Relaxed structures from a DFT study of cyclo[CCHCHCHCHCH] adsorbed on N/Ti-terminated TiN(100)

They can include metastable forms and reference structures, such as a clean host or a free molecule. Learned potentials proposed many of the starting structures, and made any amorphous part.

A slab (C6H5N48Ti48), relaxed in rev-vdW-DF2 with the first 48 atoms held:
107
Lattice="10.7848 0 0 -4.148 9.9552 0 0 0 25" pbc="T T F"
N 0.01 0 6
Ti 2.084 0.415 6
N 4.158 0.83 6
Ti 6.232 1.244 6
N 8.306 1.659 6
Ti -0.405 2.074 6
N 1.669 2.489 6
Ti 3.743 2.904 6
N 5.817 3.318 6
Ti 7.891 3.733 6
N -0.82 4.148 6
Ti 1.254 4.563 6
N 3.328 4.978 6
Ti 5.402 5.392 6
N 7.476 5.807 6
Ti -1.234 6.222 6
N 0.84 6.637 6
Ti 2.914 7.052 6
N 4.988 7.466 6
Ti 7.062 7.881 6
N -1.649 8.296 6
Ti 0.425 8.711 6
N 2.499 9.126 6
Ti 4.573 9.54 6
Ti 0.01 0 8.115
N 2.084 0.415 8.115
Ti 4.158 0.83 8.115
N 6.232 1.244 8.115
Ti 8.306 1.659 8.115
N -0.405 2.074 8.115
Ti 1.669 2.489 8.115
N 3.743 2.904 8.115
Ti 5.817 3.318 8.115
N 7.891 3.733 8.115
Ti -0.82 4.148 8.115
N 1.254 4.563 8.115
Ti 3.328 4.978 8.115
N 5.402 5.392 8.115
Ti 7.476 5.807 8.115
N -1.234 6.222 8.115
Ti 0.84 6.637 8.115
N 2.914 7.052 8.115
Ti 4.988 7.466 8.115
N 7.062 7.881 8.115
Ti -1.649 8.296 8.115
N 0.425 8.711 8.115
Ti 2.499 9.126 8.115
N 4.573 9.54 8.115
N 0.01 0 10.246
Ti 2.081 0.45 10.225
N 4.155 0.832 10.247
Ti 6.223 1.238 10.222
N 8.311 1.661 10.245
Ti -0.371 2.085 10.226
N 1.669 2.489 10.243
Ti 3.71 2.893 10.225
N 5.812 3.317 10.245
Ti 7.9 3.74 10.222
N -0.816 4.146 10.247
Ti 1.257 4.528 10.226
N 3.328 4.978 10.246
Ti 5.408 5.397 10.225
N 7.478 5.806 10.242
Ti -1.237 6.211 10.222
N 0.84 6.632 10.245
Ti 2.916 7.059 10.224
N 4.988 7.466 10.244
Ti 7.059 7.874 10.224
N -1.65 8.301 10.245
Ti 0.427 8.722 10.222
N 2.497 9.127 10.242
Ti 4.568 9.536 10.225
Ti 0.012 0.001 12.241
Ti 4.152 0.833 12.247
Ti 8.302 1.658 12.233
Ti 5.821 3.32 12.233
Ti -0.814 4.145 12.247
Ti 3.326 4.977 12.241
Ti 7.48 5.805 12.239
Ti 0.84 6.641 12.234
Ti 4.988 7.467 12.24
Ti -1.649 8.292 12.234
Ti 2.496 9.128 12.239
N 2.083 0.4 12.359
N 6.232 1.247 12.384
N -0.415 2.069 12.359
N 3.755 2.909 12.357
N 7.892 3.73 12.384
N 1.255 4.578 12.359
N 5.403 5.391 12.386
N -1.232 6.223 12.383
N 2.912 7.052 12.385
N 7.063 7.881 12.385
N 0.422 8.71 12.383
N 4.573 9.542 12.386
Ti 1.669 2.489 12.46
C 1.678 2.492 14.638
H 0.108 1.005 14.882
H 3.25 3.979 14.868
C 0.825 1.665 15.393
C 2.539 3.319 15.386
C 0.826 1.652 16.791
C 2.552 3.33 16.783
H 0.146 0.99 17.334
H 3.238 3.991 17.319
C 1.693 2.49 17.493
H 1.699 2.489 18.584

A slab (C6H5N48Ti48), relaxed in rev-vdW-DF2 with the first 48 atoms held:
107
Lattice="10.7848 0 0 -4.148 9.9552 0 0 0 25" pbc="T T F"
N 0.01 0 6
Ti 2.084 0.415 6
N 4.158 0.83 6
Ti 6.232 1.244 6
N 8.306 1.659 6
Ti -0.405 2.074 6
N 1.669 2.489 6
Ti 3.743 2.904 6
N 5.817 3.318 6
Ti 7.891 3.733 6
N -0.82 4.148 6
Ti 1.254 4.563 6
N 3.328 4.978 6
Ti 5.402 5.392 6
N 7.476 5.807 6
Ti -1.234 6.222 6
N 0.84 6.637 6
Ti 2.914 7.052 6
N 4.988 7.466 6
Ti 7.062 7.881 6
N -1.649 8.296 6
Ti 0.425 8.711 6
N 2.499 9.126 6
Ti 4.573 9.54 6
Ti 0.01 0 8.115
N 2.084 0.415 8.115
Ti 4.158 0.83 8.115
N 6.232 1.244 8.115
Ti 8.306 1.659 8.115
N -0.405 2.074 8.115
Ti 1.669 2.489 8.115
N 3.743 2.904 8.115
Ti 5.817 3.318 8.115
N 7.891 3.733 8.115
Ti -0.82 4.148 8.115
N 1.254 4.563 8.115
Ti 3.328 4.978 8.115
N 5.402 5.392 8.115
Ti 7.476 5.807 8.115
N -1.234 6.222 8.115
Ti 0.84 6.637 8.115
N 2.914 7.052 8.115
Ti 4.988 7.466 8.115
N 7.062 7.881 8.115
Ti -1.649 8.296 8.115
N 0.425 8.711 8.115
Ti 2.499 9.126 8.115
N 4.573 9.54 8.115
N 0.008 0.002 10.243
Ti 2.076 0.408 10.222
N 4.163 0.831 10.245
Ti 6.265 1.257 10.226
N 8.306 1.659 10.243
Ti -0.438 2.061 10.225
N 1.665 2.487 10.245
Ti 3.752 2.91 10.221
N 5.82 3.317 10.244
Ti 7.893 3.698 10.226
N -0.82 4.147 10.249
Ti 1.259 4.567 10.225
N 3.329 4.977 10.242
Ti 5.4 5.382 10.222
N 7.477 5.802 10.245
Ti -1.232 6.228 10.225
N 0.84 6.637 10.245
Ti 2.911 7.046 10.225
N 4.987 7.472 10.245
Ti 7.065 7.892 10.223
N -1.65 8.296 10.242
Ti 0.42 8.707 10.224
N 2.499 9.127 10.249
Ti 4.572 9.576 10.226
Ti 0.01 0.002 12.244
Ti 4.155 0.829 12.234
Ti 1.673 2.49 12.233
Ti 5.818 3.317 12.243
Ti -0.822 4.143 12.245
Ti 3.33 4.976 12.239
Ti 7.477 5.811 12.233
Ti 0.84 6.637 12.241
Ti 4.988 7.463 12.233
Ti -1.65 8.297 12.239
Ti 2.502 9.13 12.245
N 2.086 0.417 12.383
N 6.22 1.242 12.365
N -0.388 2.077 12.353
N 3.743 2.902 12.383
N 7.889 3.745 12.361
N 1.254 4.561 12.386
N 5.404 5.394 12.384
N -1.236 6.221 12.386
N 2.915 7.053 12.386
N 7.06 7.88 12.385
N 0.426 8.712 12.386
N 4.575 9.528 12.356
Ti 8.305 1.659 12.459
C 8.381 1.656 14.635
H 9.926 0.13 14.806
H 6.858 3.18 14.939
C 9.275 0.835 15.348
C 7.573 2.499 15.423
C 9.375 0.852 16.742
C 7.648 2.528 16.819
H 10.089 0.198 17.249
H 7 3.199 17.389
C 8.556 1.703 17.485
H 8.624 1.723 18.574
